Relaxed structures from a DFT study of interstitial H in amorphous In-Ga-Zn oxide (In:Ga:Zn = 1:3:2)

They can include metastable forms and reference structures, such as a clean host or a free molecule. Learned potentials proposed many of the starting structures, and made any amorphous part.

A periodic cell (Ga36HIn12O96Zn24, charge +1), relaxed in r2SCAN:
169
Lattice="12.8947 0 0 0 12.8947 0 0 0 12.8947" pbc="T T T"
O 11.628 0.169 0.105
O 6.717 10.157 0.12
O 9.435 10.702 0.117
O 9.641 2.873 0.22
Ga 10.616 4.453 0.204
O 11.216 8.39 0.278
O 6.313 6.91 0.472
O 3.209 7.36 0.525
O 6.359 12.767 0.554
Zn 3.437 3.158 0.728
O 7.034 2.951 0.76
In 5.037 8.508 0.769
O 12.171 3.701 0.945
Ga 0.676 4.885 0.882
O 4.174 10.406 1.036
O 0.92 9.686 1.212
Zn 2.322 11.163 1.166
Ga 7.715 11.492 1.268
Ga 6.15 1.442 1.424
In 6.708 5.011 1.377
O 10.266 5.731 1.486
O 8.99 0.055 1.583
O 0.303 6.569 1.556
Ga 10.085 9.638 1.557
O 2.225 4.357 1.677
Ga 11.478 7.104 1.663
Zn 1.829 7.883 1.711
Ga 10.784 12.566 1.693
O 0.876 1.523 1.9
O 4.487 2.022 2.025
Zn 8.848 2.01 2.009
O 11.305 10.885 2.2
O 8.421 9.973 2.374
O 2.938 12.261 2.685
O 5.134 4.66 2.797
Zn 4.665 11.46 2.769
Zn 2.452 1.176 2.939
In 12.192 2.541 2.851
O 4.862 7.866 2.917
O 10.928 8.366 2.871
O 7.139 1.604 3.004
O 7.918 5.403 3.025
Ga 9.69 5.019 3.14
O 6.54 11.645 3.107
O 11.281 0.593 3.214
O 10.035 3.171 3.234
In 12.776 9.801 3.238
Ga 1.949 4.331 3.481
O 1.508 8.521 3.545
Ga 4.699 3.021 3.609
Ga 4.53 6.204 3.607
O 0.139 4.316 3.7
O 2.86 2.842 4.045
O 2.74 5.904 4.01
Ga 7.688 10.38 4.022
O 0.765 11.513 4.14
Ga 7.247 0.386 4.347
O 10.827 5.905 4.282
Ga 12.518 0.026 4.482
Zn 4.518 8.891 4.492
O 4.07 10.744 4.635
O 0.22 1.708 4.678
O 8.517 11.939 4.719
Zn 7.234 5.725 4.813
Ga 1.853 7.331 4.874
In 10.495 7.845 5.001
Ga 2.435 11.54 5
O 5.458 2.466 5.137
Zn 9.523 2.91 5.241
O 9.02 9.424 5.189
O 11.727 9.608 5.156
Ga 12.273 5.012 5.269
O 5.386 6.068 5.264
O 6.443 9.517 5.371
O 2.724 0.362 5.615
In 10.165 11.101 5.629
O 8.175 1.567 5.655
O 0.414 6.603 5.704
O 8.284 4.376 5.75
O 8.359 6.995 5.755
O 3.377 7.927 5.793
O 6.109 12.76 5.862
O 11.84 12.212 6.09
In 1.464 2.143 6.232
Zn 6.893 3.173 6.204
O 10.879 3.987 6.175
Zn 5.335 10.982 6.171
Ga 7.759 8.576 6.332
In 4.455 1.151 6.468
Zn 0 10.325 6.511
O 1.871 10.488 6.532
O 0.478 4.062 6.601
Ga 4.353 6.638 6.718
Zn 9.473 5.577 6.816
O 10.808 7.102 6.952
O 3.22 2.674 7.114
In 7.813 0.207 7.21
Zn 1.137 5.723 7.399
O 3.1 5.547 7.496
O 9.447 11.746 7.538
Ga 11.798 3.143 7.597
O 0.025 1.618 7.724
Zn 11.341 0.194 7.786
O 4.301 11.062 7.811
O 6.285 3.73 7.944
O 10.323 1.848 7.986
O 5.537 7.02 8.092
O 8.273 8.913 8.094
Ga 2.776 10.058 8.089
O 12.36 9.535 8.229
Ga 11.875 7.711 8.298
Ga 3.18 3.963 8.387
O 5.111 0.892 8.504
O 6.896 11.521 8.459
Zn 6.747 5.475 8.571
O 8.673 5.917 8.734
Ga 8.494 10.673 8.736
O 0.413 6.713 8.848
O 3.137 8.429 8.827
O 7.677 1.396 8.876
O 11.638 4.268 9.035
Ga 5.231 12.032 9.083
Ga 6.096 2.366 9.194
Ga 8.935 7.669 9.345
O 1.716 3.583 9.434
O 12.032 12.319 9.447
Ga 9.33 1.824 9.52
Zn 0.354 1.062 9.578
O 1.795 10.707 9.604
Ga 12.826 10.665 9.621
O 4.33 3.35 9.735
Ga 4.556 7.433 9.67
O 2.203 0.597 9.828
Zn 10.037 4.94 9.85
O 10.711 7.625 9.752
Zn 1.724 7.599 9.978
O 9.158 10.498 10.362
Zn 2.797 2.287 10.53
O 9.161 3.36 10.504
O 6.019 5.856 10.452
O 3.258 6.366 10.473
In 0.143 4.243 10.57
O 4.476 11.643 10.748
Ga 2.597 11.987 10.749
H 4.969 9.451 10.845
O 9.745 0.691 10.898
O 6.464 2.917 10.987
O 8.158 7.879 11.006
Ga 5.207 4.293 11.062
O 5.159 8.531 11.075
O 12.667 2.154 11.21
O 12.178 10.472 11.344
Zn 11.628 7.225 11.399
In 10.524 11.752 11.413
O 0.528 7.991 11.464
O 11.222 5.295 11.562
Ga 7.145 6.587 11.762
Zn 8.15 9.665 11.825
Zn 10.896 1.772 12.023
Ga 8.024 3.287 12.005
O 1.334 5.134 12.08
Ga 3.022 5.969 12.246
O 2.645 2.009 12.376
O 1.8 12.028 12.397
O 8.022 5.108 12.479
O 4.354 4.645 12.622
Ga 12.859 9.325 12.583
Zn 5.259 11.432 12.557
In 0.852 1.018 12.798

A periodic cell (Ga36HIn12O96Zn24, charge +1), relaxed in HSE06:
169
Lattice="12.8947 0 0 0 12.8947 0 0 0 12.8947" pbc="T T T"
O 11.631 0.159 0.115
O 6.731 10.166 0.128
O 9.45 10.695 0.122
O 9.652 2.884 0.211
Ga 10.632 4.452 0.211
O 11.212 8.396 0.28
O 6.297 6.912 0.479
O 3.203 7.355 0.522
O 6.361 12.77 0.564
Zn 3.438 3.156 0.727
O 7.061 2.951 0.778
In 5.018 8.49 0.801
Ga 0.678 4.886 0.877
O 12.176 3.704 0.954
O 4.182 10.39 1.032
O 0.907 9.689 1.203
Zn 2.33 11.159 1.158
Ga 7.708 11.492 1.281
Ga 6.166 1.444 1.43
In 6.73 5.019 1.386
O 10.275 5.727 1.488
O 0.288 6.564 1.544
O 8.995 0.049 1.582
Ga 10.088 9.645 1.568
O 2.216 4.352 1.675
Ga 11.471 7.111 1.654
Zn 1.802 7.882 1.689
Ga 10.786 12.562 1.699
O 0.87 1.524 1.89
O 4.513 2.037 2.014
Zn 8.849 2.012 2.006
O 11.307 10.886 2.217
O 8.425 9.972 2.375
O 2.94 12.264 2.675
In 12.203 2.536 2.849
O 5.157 4.665 2.798
Zn 4.659 11.45 2.77
O 4.857 7.86 2.928
O 10.931 8.366 2.868
Zn 2.422 1.165 2.961
O 7.147 1.588 3.013
O 7.935 5.418 3.017
Ga 9.701 5.021 3.142
O 6.539 11.632 3.106
O 11.296 0.6 3.207
O 10.043 3.175 3.237
In 12.778 9.806 3.242
Ga 1.949 4.32 3.475
O 1.481 8.505 3.535
Ga 4.708 3.021 3.599
Ga 4.528 6.195 3.607
O 0.142 4.292 3.713
O 2.876 2.842 4.025
O 2.74 5.892 3.995
Ga 7.691 10.383 4.018
O 0.771 11.506 4.153
O 10.823 5.909 4.292
Ga 7.261 0.385 4.362
Ga 12.519 0.018 4.477
Zn 4.527 8.881 4.513
O 4.062 10.735 4.639
O 0.27 1.681 4.655
O 8.527 11.936 4.702
Zn 7.241 5.742 4.803
Ga 1.85 7.316 4.853
In 10.5 7.855 4.993
Ga 2.437 11.538 5.021
O 5.453 2.476 5.138
O 11.719 9.62 5.148
Zn 9.517 2.92 5.244
O 9.025 9.427 5.189
Ga 12.271 5.005 5.269
O 5.384 6.064 5.26
O 6.455 9.524 5.375
O 2.736 0.357 5.628
In 10.152 11.104 5.635
O 8.178 1.558 5.677
O 8.279 4.383 5.737
O 0.422 6.582 5.688
O 8.355 7.008 5.754
O 3.37 7.899 5.778
O 6.114 12.768 5.863
O 11.816 12.221 6.073
In 1.452 2.134 6.244
Zn 6.896 3.177 6.206
O 10.877 3.994 6.187
Zn 5.335 10.992 6.166
Ga 7.772 8.588 6.334
In 4.455 1.166 6.459
Zn 12.887 10.33 6.507
O 1.864 10.495 6.542
O 0.469 4.052 6.604
Ga 4.343 6.617 6.712
Zn 9.469 5.595 6.804
O 10.806 7.13 6.938
O 3.203 2.661 7.113
In 7.793 0.209 7.227
Zn 1.134 5.725 7.392
O 3.095 5.525 7.49
O 9.417 11.741 7.527
Ga 11.797 3.154 7.609
O 0.02 1.627 7.721
Zn 11.344 0.207 7.777
O 4.3 11.066 7.81
O 10.33 1.857 8.008
O 6.316 3.721 7.958
O 5.512 7.002 8.092
O 8.265 8.914 8.101
Ga 2.772 10.076 8.096
O 12.35 9.554 8.229
Ga 11.863 7.736 8.29
Ga 3.172 3.948 8.387
O 5.129 0.896 8.483
O 6.887 11.522 8.466
Zn 6.747 5.476 8.584
O 8.68 5.919 8.736
Ga 8.481 10.674 8.74
O 0.408 6.749 8.813
O 3.127 8.445 8.817
O 7.681 1.378 8.896
O 11.655 4.262 9.057
Ga 5.224 12.04 9.078
Ga 6.107 2.363 9.201
Ga 8.93 7.667 9.35
O 12.047 12.325 9.423
Ga 9.33 1.814 9.532
O 1.722 3.583 9.451
Zn 0.365 1.05 9.572
O 1.791 10.716 9.607
Ga 12.823 10.677 9.619
O 4.337 3.348 9.726
Ga 4.535 7.453 9.652
O 10.705 7.641 9.745
O 2.212 0.593 9.832
Zn 10.04 4.923 9.855
Zn 1.711 7.604 9.967
O 9.142 10.518 10.366
Zn 2.809 2.279 10.534
O 9.147 3.352 10.506
O 6.019 5.846 10.458
O 3.25 6.393 10.473
In 0.147 4.205 10.591
O 4.479 11.654 10.744
H 4.992 9.454 10.823
Ga 2.602 11.988 10.752
O 9.768 0.679 10.896
O 6.46 2.913 10.999
O 8.155 7.871 11.01
O 5.175 8.533 11.041
Ga 5.208 4.289 11.056
O 12.676 2.139 11.223
O 12.173 10.49 11.34
Zn 11.629 7.218 11.384
In 10.51 11.742 11.43
O 0.513 8.01 11.456
O 11.227 5.289 11.569
Ga 7.122 6.596 11.765
Zn 8.155 9.662 11.833
Zn 10.899 1.754 12.037
Ga 8.022 3.298 12.011
O 1.324 5.141 12.075
Ga 3.017 5.97 12.235
O 2.633 2.014 12.377
O 1.808 12.038 12.396
O 7.991 5.114 12.484
O 4.33 4.641 12.596
Ga 12.841 9.333 12.577
Zn 5.276 11.425 12.554
In 0.861 1.014 12.801

A periodic cell (Ga36In12O96Zn24), relaxed in r2SCAN:
168
Lattice="12.8947 0 0 0 12.8947 0 0 0 12.8947" pbc="T T T"
O 11.63 0.164 0.138
O 6.624 10.049 0.147
O 9.337 10.673 0.112
Ga 10.614 4.456 0.234
O 9.659 2.866 0.297
O 11.192 8.386 0.308
O 6.283 6.897 0.466
O 3.268 7.392 0.629
O 6.315 12.702 0.565
Zn 3.469 3.177 0.735
O 7.045 2.898 0.814
Ga 0.708 4.918 0.842
O 12.201 3.728 0.942
In 5.109 8.531 0.979
O 4.101 10.374 1.116
O 0.882 9.701 1.233
Zn 2.279 11.17 1.181
Ga 7.649 11.422 1.306
In 6.71 4.989 1.395
O 8.946 0.024 1.545
Ga 6.159 1.37 1.46
O 10.273 5.713 1.542
Ga 10.048 9.602 1.529
O 0.311 6.584 1.552
O 2.222 4.353 1.671
Ga 11.479 7.091 1.699
Zn 1.813 7.928 1.72
Ga 10.735 12.554 1.698
O 0.861 1.521 1.934
O 4.49 1.992 2.033
Zn 8.841 1.973 2.049
O 11.264 10.863 2.146
O 8.405 9.834 2.361
O 5.098 4.65 2.755
Zn 4.617 11.407 2.815
O 2.869 12.222 2.789
In 12.165 2.557 2.853
O 10.942 8.354 2.905
Zn 2.421 1.174 2.993
O 7.9 5.396 3.048
O 4.951 7.845 3.013
O 6.491 11.423 2.984
O 7.144 1.517 3.051
O 11.22 0.611 3.2
Ga 9.67 4.997 3.196
O 10.013 3.154 3.298
In 12.694 9.802 3.262
Ga 1.922 4.339 3.469
Ga 4.693 3.017 3.596
Ga 4.51 6.174 3.612
O 1.46 8.551 3.563
O 0.117 4.325 3.725
O 2.852 2.865 4.041
O 2.708 5.926 3.969
Ga 7.66 10.328 3.995
O 0.651 11.537 4.125
O 10.799 5.916 4.322
Ga 12.418 0.045 4.497
Ga 7.329 0.432 4.492
O 8.55 11.928 4.504
Zn 4.553 8.877 4.575
O 0.138 1.723 4.699
O 4.017 10.711 4.665
Zn 7.215 5.701 4.841
Ga 1.83 7.343 4.865
Ga 2.382 11.572 4.866
In 10.445 7.869 5.03
O 5.473 2.488 5.118
O 8.946 9.434 5.23
O 11.625 9.662 5.178
Ga 12.251 5.029 5.296
O 5.348 5.956 5.26
Zn 9.494 2.859 5.353
O 6.393 9.488 5.416
O 2.676 0.392 5.522
O 0.417 6.607 5.726
In 10.029 11.159 5.69
O 8.135 1.516 5.847
O 8.276 4.354 5.755
O 8.331 6.982 5.78
O 3.366 7.882 5.78
O 6.068 12.652 5.76
O 11.736 12.25 6.11
In 1.412 2.143 6.232
O 10.863 3.999 6.212
Zn 5.247 10.954 6.23
Zn 6.861 3.178 6.273
In 4.415 1.153 6.377
Ga 7.703 8.553 6.375
Zn 12.811 10.393 6.5
O 1.787 10.57 6.464
O 0.462 4.081 6.624
Ga 4.332 6.58 6.697
Zn 9.463 5.57 6.835
O 10.819 7.095 6.959
O 3.168 2.655 7.096
Zn 1.143 5.738 7.428
In 7.365 0.213 7.486
O 3.095 5.521 7.525
O 9.25 11.841 7.537
Ga 11.806 3.183 7.638
O 0.011 1.635 7.745
Zn 11.258 0.246 7.795
O 4.286 10.852 7.888
O 10.344 1.934 8.05
O 6.358 3.831 7.997
O 5.535 7.055 8.004
Ga 2.632 10.061 8.012
O 5.44 1.051 8.13
O 8.327 8.89 8.097
O 12.358 9.542 8.226
Ga 11.883 7.714 8.306
Ga 3.186 3.919 8.379
Zn 6.757 5.578 8.595
O 6.814 11.349 8.631
O 2.964 8.395 8.673
Ga 8.495 10.657 8.743
O 8.707 5.936 8.76
O 0.406 6.704 8.889
O 7.723 1.411 9.099
O 11.655 4.316 9.069
Ga 6.134 2.414 9.189
Ga 8.957 7.686 9.387
O 11.985 12.327 9.419
O 1.74 3.629 9.475
Ga 4.555 7.724 9.506
Ga 5.283 10.733 9.459
Zn 0.307 1.058 9.599
Ga 9.384 1.849 9.591
O 1.751 10.736 9.586
Ga 12.785 10.686 9.626
O 4.345 3.337 9.738
O 10.736 7.652 9.771
O 2.154 0.633 9.866
Zn 10.043 4.957 9.884
Zn 1.711 7.627 10.008
O 5.532 9.084 10.2
O 9.162 10.449 10.37
O 6.082 5.867 10.469
Zn 2.792 2.303 10.564
O 9.238 3.374 10.611
In 0.157 4.276 10.598
O 3.405 6.695 10.581
Ga 2.591 12.007 10.74
O 4.405 11.64 10.844
O 9.79 0.696 10.954
O 6.478 2.96 11.019
Ga 5.231 4.328 11.042
O 8.237 7.831 11.082
O 12.668 2.181 11.236
Zn 11.623 7.244 11.424
O 12.142 10.493 11.356
O 0.516 8.025 11.495
In 10.461 11.734 11.461
O 11.241 5.317 11.609
Ga 7.184 6.552 11.793
Zn 8.05 9.648 11.795
Zn 10.914 1.781 12.084
Ga 8.029 3.263 12.055
O 1.401 5.221 12.057
Ga 3.101 6.064 12.27
O 2.629 2.037 12.409
O 1.783 12.042 12.411
O 4.353 4.666 12.597
O 8.044 5.084 12.556
Ga 12.826 9.357 12.602
Zn 5.175 11.357 12.59
In 0.848 1.025 12.823

A periodic cell (Ga36In12O96Zn24), relaxed in HSE06:
168
Lattice="12.8947 0 0 0 12.8947 0 0 0 12.8947" pbc="T T T"
O 11.628 0.152 0.15
O 9.335 10.667 0.124
Ga 10.629 4.458 0.239
O 6.62 10.033 0.163
O 9.675 2.875 0.283
O 11.185 8.399 0.313
O 6.276 6.891 0.475
O 3.266 7.395 0.616
O 6.334 12.699 0.567
Zn 3.466 3.166 0.734
O 7.083 2.898 0.827
Ga 0.711 4.925 0.836
O 12.208 3.738 0.95
In 5.1 8.522 0.989
O 4.102 10.369 1.119
O 0.868 9.706 1.224
Zn 2.28 11.17 1.186
Ga 7.646 11.417 1.319
In 6.737 4.995 1.407
Ga 6.184 1.369 1.455
O 10.285 5.715 1.541
O 0.301 6.585 1.538
Ga 10.051 9.61 1.545
O 8.956 0.019 1.554
O 2.213 4.348 1.666
Ga 11.477 7.102 1.689
Zn 1.797 7.932 1.696
Ga 10.741 12.555 1.71
O 0.847 1.52 1.917
O 4.533 2.011 2.004
Zn 8.845 1.977 2.042
O 11.264 10.866 2.166
O 8.411 9.839 2.372
In 12.176 2.555 2.844
O 5.127 4.657 2.756
Zn 4.605 11.397 2.822
O 2.856 12.222 2.808
O 10.949 8.354 2.906
O 7.923 5.408 3.044
O 4.943 7.84 3.013
O 6.487 11.407 2.981
Zn 2.329 1.153 3.084
O 7.155 1.503 3.054
O 11.234 0.623 3.205
Ga 9.688 5.003 3.194
O 10.027 3.162 3.295
In 12.695 9.799 3.265
Ga 1.926 4.328 3.461
Ga 4.705 3.011 3.57
Ga 4.513 6.168 3.609
O 1.437 8.532 3.551
O 0.125 4.297 3.738
O 2.875 2.867 4.017
O 2.713 5.913 3.952
Ga 7.658 10.335 3.997
O 0.651 11.52 4.141
O 10.802 5.92 4.331
Ga 12.422 0.033 4.492
Ga 7.336 0.44 4.506
O 8.543 11.928 4.516
O 0.245 1.674 4.645
Zn 4.566 8.864 4.59
O 4.013 10.696 4.67
Zn 7.225 5.719 4.831
Ga 1.83 7.326 4.843
Ga 2.388 11.569 4.877
In 10.453 7.877 5.025
O 5.473 2.503 5.107
O 8.955 9.438 5.226
O 11.619 9.67 5.174
Ga 12.253 5.021 5.296
O 5.351 5.963 5.255
Zn 9.484 2.877 5.351
O 6.406 9.495 5.423
O 2.694 0.389 5.526
O 0.428 6.583 5.709
In 10.019 11.161 5.693
O 8.27 4.365 5.751
O 8.334 6.998 5.777
O 3.363 7.855 5.763
O 6.068 12.664 5.76
O 8.134 1.518 5.859
O 11.711 12.265 6.092
O 10.864 4 6.218
Zn 5.246 10.964 6.226
In 1.4 2.135 6.253
Zn 6.86 3.185 6.278
In 4.42 1.179 6.36
Ga 7.723 8.568 6.374
Zn 12.806 10.4 6.496
O 1.781 10.587 6.475
O 0.452 4.068 6.628
Ga 4.323 6.561 6.692
Zn 9.46 5.588 6.827
O 10.818 7.12 6.948
O 3.153 2.646 7.096
Zn 1.138 5.739 7.421
In 7.356 0.214 7.487
O 3.089 5.5 7.516
O 9.233 11.829 7.531
Ga 11.799 3.19 7.65
O 0 1.641 7.739
Zn 11.254 0.252 7.79
O 4.28 10.862 7.887
O 6.396 3.824 8.016
O 5.505 7.031 8.013
Ga 2.625 10.083 8.019
O 5.451 1.077 8.101
O 10.345 1.937 8.071
O 8.321 8.894 8.105
O 12.347 9.562 8.226
Ga 11.87 7.739 8.3
Ga 3.179 3.907 8.381
Zn 6.755 5.579 8.615
O 6.805 11.355 8.623
O 2.95 8.414 8.66
Ga 8.481 10.662 8.748
O 8.716 5.939 8.765
O 0.397 6.737 8.857
O 7.718 1.379 9.116
O 11.673 4.306 9.091
Ga 6.147 2.411 9.194
Ga 8.951 7.684 9.392
O 12.004 12.334 9.393
O 1.746 3.623 9.488
Ga 4.529 7.743 9.487
Ga 5.276 10.744 9.454
Zn 0.32 1.045 9.591
Ga 9.374 1.833 9.599
O 1.744 10.741 9.596
Ga 12.778 10.697 9.627
O 4.353 3.333 9.726
O 10.729 7.674 9.766
O 2.163 0.622 9.867
Zn 10.047 4.936 9.887
Zn 1.697 7.634 9.996
O 5.517 9.092 10.174
O 9.132 10.474 10.381
O 6.085 5.848 10.484
Zn 2.81 2.288 10.561
O 9.22 3.363 10.604
In 0.164 4.234 10.618
O 3.395 6.723 10.577
Ga 2.593 12.003 10.748
O 4.405 11.637 10.85
O 9.814 0.682 10.947
O 6.475 2.948 11.031
Ga 5.231 4.314 11.042
O 8.22 7.825 11.079
O 12.677 2.166 11.247
Zn 11.629 7.235 11.406
O 12.127 10.512 11.354
O 0.499 8.05 11.485
In 10.437 11.724 11.486
O 11.246 5.312 11.612
Ga 7.17 6.551 11.801
Zn 8.046 9.639 11.808
O 1.387 5.231 12.049
Zn 10.919 1.761 12.093
Ga 8.031 3.272 12.057
Ga 3.097 6.068 12.255
O 2.617 2.041 12.402
O 1.789 12.05 12.415
O 4.323 4.661 12.569
O 8.033 5.087 12.562
Ga 12.806 9.368 12.598
Zn 5.186 11.353 12.598
In 0.859 1.021 12.822

A periodic cell (Ga36HIn12O96Zn24, charge +1), relaxed in r2SCAN:
169
Lattice="12.8947 0 0 0 12.8947 0 0 0 12.8947" pbc="T T T"
O 11.591 0.167 0.104
O 9.676 2.852 0.214
Ga 10.624 4.446 0.215
O 6.631 10.028 0.198
O 9.315 10.686 0.156
O 11.182 8.406 0.298
O 6.291 6.886 0.465
O 3.278 7.401 0.633
O 6.334 12.68 0.603
Zn 3.463 3.186 0.748
O 7.063 2.888 0.794
Ga 0.709 4.931 0.822
O 12.21 3.732 0.925
In 5.116 8.522 1.003
O 0.89 9.719 1.221
O 4.135 10.395 1.164
Zn 2.302 11.189 1.183
Ga 7.702 11.462 1.311
Ga 6.155 1.38 1.448
In 6.713 4.981 1.392
O 10.273 5.721 1.505
O 0.303 6.599 1.529
O 8.96 0.052 1.602
Ga 10.034 9.625 1.578
O 2.217 4.368 1.664
Ga 11.47 7.108 1.674
Zn 1.813 7.931 1.713
Ga 10.756 12.581 1.704
O 0.84 1.497 1.925
O 4.489 1.996 2.023
Zn 8.83 2.008 2.024
O 11.258 10.884 2.182
O 8.381 9.953 2.429
In 12.173 2.565 2.845
O 5.109 4.649 2.764
Zn 4.65 11.453 2.832
O 2.888 12.242 2.798
O 10.906 8.361 2.889
Zn 2.409 1.186 2.98
O 7.121 1.579 3.039
O 7.906 5.394 3.043
O 4.969 7.853 3.035
O 11.233 0.62 3.216
O 10.017 3.17 3.244
Ga 9.68 5.018 3.16
In 12.721 9.809 3.247
O 6.522 11.64 3.171
Ga 1.928 4.349 3.462
Ga 4.696 3.014 3.594
Ga 4.524 6.176 3.624
O 1.471 8.546 3.554
O 0.124 4.327 3.714
O 2.853 2.866 4.033
O 2.72 5.927 3.971
Ga 7.655 10.366 4.085
O 0.682 11.533 4.119
O 10.814 5.906 4.301
Ga 7.23 0.375 4.393
Ga 12.453 0.045 4.492
Zn 4.545 8.9 4.584
O 0.177 1.722 4.677
O 4.063 10.746 4.686
Zn 7.223 5.691 4.839
O 8.479 11.921 4.791
Ga 1.837 7.342 4.863
Ga 2.406 11.583 4.878
In 10.471 7.839 5.032
O 5.455 2.483 5.13
O 8.988 9.404 5.234
O 11.687 9.612 5.178
Zn 9.497 2.87 5.27
Ga 12.259 5.017 5.289
O 5.357 5.951 5.27
O 6.419 9.511 5.443
O 2.684 0.393 5.564
O 8.137 1.529 5.726
O 0.419 6.605 5.719
In 10.128 11.084 5.691
O 8.275 4.347 5.771
O 8.345 6.968 5.775
O 3.373 7.887 5.778
O 6.054 12.748 5.902
O 11.791 12.231 6.104
In 1.425 2.164 6.22
O 10.864 3.967 6.176
Zn 6.89 3.143 6.253
Zn 5.279 10.978 6.27
In 4.42 1.169 6.397
Ga 7.73 8.537 6.378
Zn 12.863 10.354 6.511
O 1.827 10.566 6.469
O 0.455 4.077 6.622
Ga 4.331 6.58 6.697
Zn 9.471 5.555 6.834
O 10.835 7.068 6.966
O 3.18 2.659 7.116
In 7.711 0.111 7.267
Zn 1.126 5.739 7.421
O 3.077 5.532 7.515
Ga 11.772 3.142 7.612
O 9.417 11.736 7.596
O 0.018 1.632 7.731
Zn 11.333 0.21 7.813
O 4.288 10.899 7.909
O 10.297 1.85 7.998
O 6.267 3.729 7.973
O 5.535 7.013 8.017
Ga 2.652 10.075 8.032
O 8.332 8.858 8.108
O 12.405 9.523 8.247
Ga 11.888 7.699 8.323
Ga 3.18 3.945 8.384
O 4.991 0.966 8.487
O 6.859 11.368 8.501
Zn 6.726 5.493 8.578
O 8.677 5.893 8.746
O 2.974 8.403 8.678
Ga 8.501 10.607 8.766
H 4.121 0.855 8.924
O 7.601 1.358 8.882
O 0.394 6.656 8.926
O 11.609 4.261 9.047
Ga 6.067 2.374 9.231
O 1.711 3.627 9.449
Ga 8.937 7.633 9.386
Ga 5.346 10.774 9.431
O 12.085 12.354 9.44
Ga 9.271 1.79 9.505
Ga 4.575 7.75 9.498
Zn 0.431 1.072 9.565
Ga 12.818 10.685 9.647
O 1.785 10.763 9.606
O 2.332 0.67 9.801
O 4.308 3.385 9.771
O 10.717 7.652 9.764
Zn 10.007 4.901 9.867
Zn 1.721 7.615 10.009
O 5.595 9.112 10.144
O 9.106 10.467 10.419
O 9.121 3.323 10.502
O 6.115 5.818 10.466
Zn 2.736 2.398 10.627
In 0.136 4.324 10.553
O 3.437 6.725 10.594
Ga 2.643 12.03 10.745
O 4.466 11.655 10.845
O 9.726 0.67 10.884
O 6.443 2.888 11.028
Ga 5.241 4.317 11.071
O 8.24 7.814 11.087
O 12.697 2.171 11.197
Zn 11.6 7.25 11.417
O 12.125 10.494 11.357
O 0.501 8.029 11.478
In 10.443 11.731 11.473
O 11.218 5.304 11.57
Ga 7.191 6.531 11.793
Zn 8.03 9.617 11.825
Zn 10.909 1.768 11.964
Ga 8.026 3.24 12.031
O 1.413 5.224 12.035
Ga 3.114 6.073 12.272
O 2.615 2.032 12.437
O 1.805 12.065 12.395
O 8.046 5.057 12.541
O 4.362 4.67 12.618
Ga 12.821 9.355 12.599
Zn 5.201 11.334 12.6
In 0.821 1.028 12.817
